Relaxed crystal structures

LuVBi2 (I4/mmm), relaxed in r2SCAN+rVV10:
{"group": "I4/mmm", "cell": {"a": 3.897, "c": 27.608}, "sites": [["Lu", "4e", 0, 0, 0.124], ["V", "4d", 0, 0.5, 0.25], ["Bi", "4e", 0, 0, 0.3236], ["Bi", "4e", 0, 0, 0.445]]}

LuVBi2 (P4/nmm), relaxed in r2SCAN+rVV10:
{"group": "P4/nmm", "origin": 1, "cell": {"a": 4.256, "c": 12.903}, "sites": [["V", "2a", 0, 0, 0], ["Bi", "2c", 0, 0.5, 0.1431], ["Lu", "2c", 0, 0.5, 0.3895], ["Bi", "2c", 0, 0.5, 0.6332]]}

V2Bi (I4/mmm), relaxed in r2SCAN+rVV10:
{"group": "I4/mmm", "cell": {"a": 3.226, "c": 23.172}, "sites": [["Bi", "4e", 0, 0, 0.0832], ["V", "4e", 0, 0, 0.3348], ["V", "4e", 0, 0, 0.2194]]}

LuVBi2 (Cmcm), relaxed in r2SCAN+rVV10:
{"group": "Cmcm", "cell": {"a": 4.407, "b": 130.315, "c": 4.419}, "sites": [["V", "4c", 0, 0.0058, 0.25], ["V", "4c", 0, 0.4942, 0.25], ["V", "4c", 0, 0.5167, 0.25], ["V", "4c", 0, 0.9833, 0.25], ["V", "4c", 0, 0.0269, 0.25], ["V", "4c", 0, 0.4731, 0.25], ["Bi", "4c", 0, 0.5424, 0.25], ["Bi", "4c", 0, 0.9576, 0.25], ["Bi", "4c", 0, 0.0724, 0.25], ["Bi", "4c", 0, 0.432, 0.25], ["Bi", "4c", 0, 0.0959, 0.25], ["Bi", "4c", 0, 0.4083, 0.25], ["Lu", "4c", 0, 0.121, 0.25], ["Bi", "4c", 0, 0.1441, 0.25], ["Lu", "4c", 0, 0.1676, 0.25], ["Bi", "4c", 0, 0.1911, 0.25], ["Lu", "4c", 0, 0.2147, 0.25], ["Bi", "4c", 0, 0.2382, 0.25], ["Lu", "4c", 0, 0.2618, 0.25], ["Bi", "4c", 0, 0.2854, 0.25], ["Lu", "4c", 0, 0.3091, 0.25], ["Bi", "4c", 0, 0.3327, 0.25], ["Lu", "4c", 0, 0.3565, 0.25], ["Bi", "4c", 0, 0.3807, 0.25]]}

LuVBi2 (P-3m1), relaxed in r2SCAN+rVV10:
{"group": "P-3m1", "cell": {"a": 4.354, "c": 124.246}, "sites": [["V", "1a", 0, 0, 0], ["V", "2d", "1/3", "2/3", 0.0068], ["V", "2d", "2/3", "1/3", 0.0131], ["V", "2c", 0, 0, 0.0201], ["V", "2d", "1/3", "2/3", 0.0263], ["V", "2d", "2/3", "1/3", 0.0334], ["V", "2c", 0, 0, 0.0396], ["V", "2d", "1/3", "2/3", 0.0463], ["V", "2d", "2/3", "1/3", 0.0542], ["V", "2c", 0, 0, 0.0583], ["Bi", "2d", "1/3", "2/3", 0.0696], ["Bi", "2c", 0, 0, 0.092], ["Bi", "2d", "2/3", "1/3", 0.1056], ["Bi", "2d", "1/3", "2/3", 0.1265], ["Bi", "2c", 0, 0, 0.1402], ["Bi", "2d", "2/3", "1/3", 0.1607], ["Bi", "2d", "1/3", "2/3", 0.1746], ["Bi", "2c", 0, 0, 0.1941], ["Bi", "2d", "2/3", "1/3", 0.2086], ["Bi", "2d", "1/3", "2/3", 0.2267], ["Lu", "2c", 0, 0, 0.2416], ["Bi", "2d", "2/3", "1/3", 0.2561], ["Lu", "2d", "1/3", "2/3", 0.2704], ["Bi", "2c", 0, 0, 0.2848], ["Lu", "2d", "2/3", "1/3", 0.2991], ["Bi", "2d", "1/3", "2/3", 0.3135], ["Lu", "2c", 0, 0, 0.3278], ["Bi", "2d", "2/3", "1/3", 0.3422], ["Lu", "2d", "1/3", "2/3", 0.3565], ["Bi", "2c", 0, 0, 0.3709], ["Lu", "2d", "2/3", "1/3", 0.3852], ["Bi", "2d", "1/3", "2/3", 0.3996], ["Lu", "2c", 0, 0, 0.4139], ["Bi", "2d", "2/3", "1/3", 0.4283], ["Lu", "2d", "1/3", "2/3", 0.4426], ["Bi", "2c", 0, 0, 0.457], ["Lu", "2d", "2/3", "1/3", 0.4713], ["Bi", "2d", "1/3", "2/3", 0.4857], ["Lu", "1b", 0, 0, 0.5]]}

LuVBi2 (P3m1), relaxed in r2SCAN+rVV10:
{"group": "P3m1", "cell": {"a": 4.369, "c": 129.807}, "sites": [["Bi", "1a", 0, 0, 0], ["V", "1b", "1/3", "2/3", 0.0108], ["V", "1c", "2/3", "1/3", 0.0147], ["V", "1a", 0, 0, 0.0222], ["V", "1b", "1/3", "2/3", 0.0286], ["V", "1c", "2/3", "1/3", 0.0345], ["V", "1a", 0, 0, 0.0412], ["V", "1b", "1/3", "2/3", 0.0471], ["V", "1c", "2/3", "1/3", 0.0535], ["V", "1a", 0, 0, 0.0599], ["V", "1b", "1/3", "2/3", 0.0659], ["V", "1c", "2/3", "1/3", 0.0727], ["V", "1a", 0, 0, 0.0787], ["V", "1b", "1/3", "2/3", 0.0854], ["V", "1c", "2/3", "1/3", 0.0914], ["V", "1a", 0, 0, 0.0976], ["V", "1b", "1/3", "2/3", 0.1042], ["V", "1c", "2/3", "1/3", 0.1098], ["V", "1a", 0, 0, 0.1166], ["V", "1b", "1/3", "2/3", 0.1234], ["V", "1c", "2/3", "1/3", 0.1276], ["Bi", "1a", 0, 0, 0.1385], ["Lu", "1c", "2/3", "1/3", 0.1529], ["Bi", "1b", "1/3", "2/3", 0.166], ["Lu", "1a", 0, 0, 0.1799], ["Bi", "1c", "2/3", "1/3", 0.1933], ["Lu", "1b", "1/3", "2/3", 0.2071], ["Bi", "1a", 0, 0, 0.2207], ["Lu", "1c", "2/3", "1/3", 0.2344], ["Bi", "1b", "1/3", "2/3", 0.248], ["Lu", "1a", 0, 0, 0.2617], ["Bi", "1c", "2/3", "1/3", 0.2754], ["Lu", "1b", "1/3", "2/3", 0.2891], ["Bi", "1a", 0, 0, 0.3028], ["Lu", "1c", "2/3", "1/3", 0.3165], ["Bi", "1b", "1/3", "2/3", 0.3302], ["Lu", "1a", 0, 0, 0.3438], ["Bi", "1c", "2/3", "1/3", 0.3575], ["Lu", "1b", "1/3", "2/3", 0.3712], ["Bi", "1a", 0, 0, 0.3849], ["Lu", "1c", "2/3", "1/3", 0.3986], ["Bi", "1b", "1/3", "2/3", 0.4123], ["Lu", "1a", 0, 0, 0.426], ["Bi", "1c", "2/3", "1/3", 0.4396], ["Lu", "1b", "1/3", "2/3", 0.4533], ["Bi", "1a", 0, 0, 0.467], ["Lu", "1c", "2/3", "1/3", 0.4807], ["Bi", "1b", "1/3", "2/3", 0.4944], ["Lu", "1a", 0, 0, 0.5081], ["Bi", "1c", "2/3", "1/3", 0.5218], ["Lu", "1b", "1/3", "2/3", 0.5355], ["Bi", "1a", 0, 0, 0.5491], ["Lu", "1c", "2/3", "1/3", 0.5629], ["Bi", "1b", "1/3", "2/3", 0.5765], ["Lu", "1a", 0, 0, 0.5903], ["Bi", "1c", "2/3", "1/3", 0.6039], ["Lu", "1b", "1/3", "2/3", 0.6177], ["Bi", "1a", 0, 0, 0.6313], ["Lu", "1c", "2/3", "1/3", 0.6451], ["Bi", "1b", "1/3", "2/3", 0.6587], ["Lu", "1a", 0, 0, 0.6725], ["Bi", "1c", "2/3", "1/3", 0.6867], ["Bi", "1b", "1/3", "2/3", 0.7039], ["Bi", "1a", 0, 0, 0.7178], ["Bi", "1c", "2/3", "1/3", 0.7361], ["Bi", "1b", "1/3", "2/3", 0.7494], ["Bi", "1a", 0, 0, 0.7686], ["Bi", "1c", "2/3", "1/3", 0.7817], ["Bi", "1b", "1/3", "2/3", 0.8012], ["Bi", "1a", 0, 0, 0.8141], ["Bi", "1c", "2/3", "1/3", 0.8337], ["Bi", "1b", "1/3", "2/3", 0.8467], ["Bi", "1a", 0, 0, 0.8663], ["Bi", "1c", "2/3", "1/3", 0.8792], ["Bi", "1b", "1/3", "2/3", 0.8989], ["Bi", "1a", 0, 0, 0.9119], ["Bi", "1c", "2/3", "1/3", 0.9316], ["Bi", "1b", "1/3", "2/3", 0.9445], ["Bi", "1a", 0, 0, 0.9643], ["Bi", "1c", "2/3", "1/3", 0.9774]]}

Lu2Bi3 (P4/nmm), relaxed in r2SCAN+rVV10:
{"group": "P4/nmm", "origin": 1, "cell": {"a": 4.42, "c": 14.927}, "sites": [["Bi", "2a", 0, 0, 0], ["Lu", "2c", 0, 0.5, 0.1736], ["Bi", "2c", 0, 0.5, 0.3885], ["Lu", "2c", 0, 0.5, 0.5932], ["Bi", "2c", 0, 0.5, 0.7978]]}

Lu2Bi3 (P4/nmm), relaxed in r2SCAN+rVV10:
{"group": "P4/nmm", "origin": 1, "cell": {"a": 4.289, "c": 16.781}, "sites": [["Bi", "2c", 0, 0.5, 0.0355], ["Lu", "2c", 0, 0.5, 0.2281], ["Bi", "2c", 0, 0.5, 0.4115], ["Lu", "2c", 0, 0.5, 0.5967], ["Bi", "2c", 0, 0.5, 0.7845]]}

LuVBi2 (I4mm), relaxed in r2SCAN+rVV10:
{"group": "I4mm", "cell": {"a": 4.322, "c": 223.114}, "sites": [["V", "4b", 0, 0.5, 0], ["V", "4b", 0, 0.5, 0.029], ["V", "4b", 0, 0.5, 0.058], ["V", "4b", 0, 0.5, 0.087], ["V", "4b", 0, 0.5, 0.116], ["V", "2a", 0, 0, 0.9929], ["V", "2a", 0, 0, 0.007], ["V", "2a", 0, 0, 0.522], ["V", "2a", 0, 0, 0.536], ["V", "2a", 0, 0, 0.051], ["V", "2a", 0, 0, 0.065], ["V", "2a", 0, 0, 0.58], ["V", "2a", 0, 0, 0.594], ["V", "2a", 0, 0, 0.1091], ["V", "2a", 0, 0, 0.1233], ["Bi", "2a", 0, 0, 0.4911], ["Bi", "2a", 0, 0, 0.5087], ["Bi", "2a", 0, 0, 0.0202], ["Bi", "2a", 0, 0, 0.0378], ["Bi", "2a", 0, 0, 0.5492], ["Bi", "2a", 0, 0, 0.5668], ["Bi", "2a", 0, 0, 0.0782], ["Bi", "2a", 0, 0, 0.0958], ["Bi", "2a", 0, 0, 0.6071], ["Bi", "2a", 0, 0, 0.6246], ["Bi", "2a", 0, 0, 0.1371], ["Lu", "2a", 0, 0, 0.6382], ["Lu", "2a", 0, 0, 0.1512], ["Bi", "2a", 0, 0, 0.6518], ["Bi", "2a", 0, 0, 0.1653], ["Lu", "2a", 0, 0, 0.6656], ["Lu", "2a", 0, 0, 0.1792], ["Bi", "2a", 0, 0, 0.6793], ["Bi", "2a", 0, 0, 0.1931], ["Lu", "2a", 0, 0, 0.6932], ["Lu", "2a", 0, 0, 0.207], ["Bi", "2a", 0, 0, 0.707], ["Bi", "2a", 0, 0, 0.2208], ["Lu", "2a", 0, 0, 0.7208], ["Lu", "2a", 0, 0, 0.2347], ["Bi", "2a", 0, 0, 0.7347], ["Bi", "2a", 0, 0, 0.2485], ["Lu", "2a", 0, 0, 0.7485], ["Lu", "2a", 0, 0, 0.2624], ["Bi", "2a", 0, 0, 0.7624], ["Bi", "2a", 0, 0, 0.2762], ["Lu", "2a", 0, 0, 0.7762], ["Lu", "2a", 0, 0, 0.2901], ["Bi", "2a", 0, 0, 0.7901], ["Bi", "2a", 0, 0, 0.3039], ["Lu", "2a", 0, 0, 0.8039], ["Lu", "2a", 0, 0, 0.3178], ["Bi", "2a", 0, 0, 0.8178], ["Bi", "2a", 0, 0, 0.3316], ["Lu", "2a", 0, 0, 0.8316], ["Lu", "2a", 0, 0, 0.3455], ["Bi", "2a", 0, 0, 0.8455], ["Bi", "2a", 0, 0, 0.3593], ["Lu", "2a", 0, 0, 0.8594], ["Lu", "2a", 0, 0, 0.3731], ["Bi", "2a", 0, 0, 0.8733], ["Bi", "2a", 0, 0, 0.3868], ["Lu", "2a", 0, 0, 0.8873], ["Lu", "2a", 0, 0, 0.4005], ["Bi", "2a", 0, 0, 0.9014], ["Bi", "2a", 0, 0, 0.415], ["Bi", "2a", 0, 0, 0.4303], ["Bi", "2a", 0, 0, 0.445], ["Bi", "2a", 0, 0, 0.461], ["Bi", "2a", 0, 0, 0.4753], ["Bi", "2a", 0, 0, 0.9188], ["Bi", "2a", 0, 0, 0.9329], ["Bi", "2a", 0, 0, 0.9491], ["Bi", "2a", 0, 0, 0.9637], ["Bi", "2a", 0, 0, 0.9794]]}

LuVBi2 (P-3m1), relaxed in r2SCAN+rVV10:
{"group": "P-3m1", "cell": {"a": 4.265, "c": 6.712}, "sites": [["Lu", "1a", 0, 0, 0], ["V", "1b", 0, 0, 0.5], ["Bi", "2d", "1/3", "2/3", 0.2758]]}

LuVBi2 (C2/m), relaxed in r2SCAN+rVV10:
{"group": "C2/m", "cell": {"a": 7.284, "b": 4.425, "c": 45.384, "beta": 90.49}, "sites": [["Lu", "2a", 0, 0, 0], ["Lu", "4i", 0.0146, 0, 0.7629], ["Lu", "4i", 0.3278, 0, 0.0791], ["Lu", "4i", 0.344, 0, 0.8417], ["V", "2c", 0, 0, 0.5], ["V", "4i", 0.0031, 0, 0.5632], ["V", "4i", 0.005, 0, 0.6265], ["V", "4i", 0.0077, 0, 0.6895], ["Bi", "4i", 0.0081, 0, 0.8812], ["Bi", "4i", 0.3202, 0, 0.1979], ["Bi", "4i", 0.336, 0, 0.9604], ["Bi", "4i", 0.3414, 0, 0.3423], ["Bi", "4i", 0.3477, 0, 0.4685], ["Bi", "4i", 0.3522, 0, 0.722], ["Bi", "4i", 0.3538, 0, 0.595]]}

LuVBi2 (R-3m), relaxed in r2SCAN+rVV10:
{"group": "R-3m", "cell": {"a": 4.261, "c": 19.954}, "sites": [["Lu", "3a", 0, 0, 0], ["V", "3b", 0, 0, 0.5], ["Bi", "6c", 0, 0, 0.2416]]}

LuVBi2 (I4mm), no spin, relaxed in r2SCAN+rVV10:
{"group": "I4mm", "cell": {"a": 4.303, "c": 221.04}, "sites": [["V", "4b", 0, 0.5, 0], ["V", "4b", 0, 0.5, 0.0282], ["V", "4b", 0, 0.5, 0.0564], ["V", "4b", 0, 0.5, 0.0846], ["V", "4b", 0, 0.5, 0.1127], ["V", "2a", 0, 0, 0.9938], ["V", "2a", 0, 0, 0.0061], ["V", "2a", 0, 0, 0.5221], ["V", "2a", 0, 0, 0.5343], ["V", "2a", 0, 0, 0.0503], ["V", "2a", 0, 0, 0.0625], ["V", "2a", 0, 0, 0.5784], ["V", "2a", 0, 0, 0.5907], ["V", "2a", 0, 0, 0.1066], ["V", "2a", 0, 0, 0.119], ["Bi", "2a", 0, 0, 0.4913], ["Bi", "2a", 0, 0, 0.5087], ["Bi", "2a", 0, 0, 0.0195], ["Bi", "2a", 0, 0, 0.0369], ["Bi", "2a", 0, 0, 0.5477], ["Bi", "2a", 0, 0, 0.5651], ["Bi", "2a", 0, 0, 0.0759], ["Bi", "2a", 0, 0, 0.0932], ["Bi", "2a", 0, 0, 0.604], ["Bi", "2a", 0, 0, 0.6212], ["Bi", "2a", 0, 0, 0.1335], ["Lu", "2a", 0, 0, 0.635], ["Lu", "2a", 0, 0, 0.1479], ["Bi", "2a", 0, 0, 0.6486], ["Bi", "2a", 0, 0, 0.1621], ["Lu", "2a", 0, 0, 0.6625], ["Lu", "2a", 0, 0, 0.1762], ["Bi", "2a", 0, 0, 0.6763], ["Bi", "2a", 0, 0, 0.1902], ["Lu", "2a", 0, 0, 0.6903], ["Lu", "2a", 0, 0, 0.2042], ["Bi", "2a", 0, 0, 0.7043], ["Bi", "2a", 0, 0, 0.2182], ["Lu", "2a", 0, 0, 0.7183], ["Lu", "2a", 0, 0, 0.2322], ["Bi", "2a", 0, 0, 0.7322], ["Bi", "2a", 0, 0, 0.2462], ["Lu", "2a", 0, 0, 0.7462], ["Lu", "2a", 0, 0, 0.2602], ["Bi", "2a", 0, 0, 0.7602], ["Bi", "2a", 0, 0, 0.2742], ["Lu", "2a", 0, 0, 0.7742], ["Lu", "2a", 0, 0, 0.2882], ["Bi", "2a", 0, 0, 0.7882], ["Bi", "2a", 0, 0, 0.3022], ["Lu", "2a", 0, 0, 0.8022], ["Lu", "2a", 0, 0, 0.3162], ["Bi", "2a", 0, 0, 0.8162], ["Bi", "2a", 0, 0, 0.3302], ["Lu", "2a", 0, 0, 0.8302], ["Lu", "2a", 0, 0, 0.3442], ["Bi", "2a", 0, 0, 0.8442], ["Bi", "2a", 0, 0, 0.3581], ["Lu", "2a", 0, 0, 0.8583], ["Lu", "2a", 0, 0, 0.3721], ["Bi", "2a", 0, 0, 0.8723], ["Bi", "2a", 0, 0, 0.386], ["Lu", "2a", 0, 0, 0.8864], ["Lu", "2a", 0, 0, 0.3998], ["Bi", "2a", 0, 0, 0.9007], ["Bi", "2a", 0, 0, 0.4145], ["Bi", "2a", 0, 0, 0.4298], ["Bi", "2a", 0, 0, 0.4448], ["Bi", "2a", 0, 0, 0.4608], ["Bi", "2a", 0, 0, 0.4753], ["Bi", "2a", 0, 0, 0.9184], ["Bi", "2a", 0, 0, 0.9327], ["Bi", "2a", 0, 0, 0.9491], ["Bi", "2a", 0, 0, 0.9638], ["Bi", "2a", 0, 0, 0.9798]]}

LuVBi2 (P21/m), relaxed in r2SCAN+rVV10:
{"group": "P2_1/m", "cell": {"a": 4.36, "b": 4.335, "c": 68.219, "beta": 90.01}, "sites": [["Lu", "2e", 0.2478, 0.25, 0.1571], ["Lu", "2e", 0.2482, 0.25, 0.2481], ["Lu", "2e", 0.248, 0.25, 0.3383], ["Lu", "2e", 0.2506, 0.25, 0.8855], ["Lu", "2e", 0.2519, 0.25, 0.7054], ["Lu", "2e", 0.2517, 0.25, 0.7961], ["V", "2e", 0.2423, 0.25, 0.0668], ["V", "2e", 0.2524, 0.25, 0.979], ["V", "2e", 0.2534, 0.25, 0.0214], ["V", "2e", 0.7389, 0.25, 0.0414], ["V", "2e", 0.7453, 0.25, 0.9583], ["V", "2e", 0.7473, 0.25, 0.0002], ["Bi", "2e", 0.2429, 0.25, 0.9307], ["Bi", "2e", 0.2482, 0.25, 0.2027], ["Bi", "2e", 0.2481, 0.25, 0.2931], ["Bi", "2e", 0.2491, 0.25, 0.1111], ["Bi", "2e", 0.2487, 0.25, 0.3853], ["Bi", "2e", 0.2499, 0.25, 0.4508], ["Bi", "2e", 0.2499, 0.25, 0.4947], ["Bi", "2e", 0.2503, 0.25, 0.5591], ["Bi", "2e", 0.2512, 0.25, 0.6034], ["Bi", "2e", 0.252, 0.25, 0.6597], ["Bi", "2e", 0.2519, 0.25, 0.7511], ["Bi", "2e", 0.2521, 0.25, 0.8412]]}
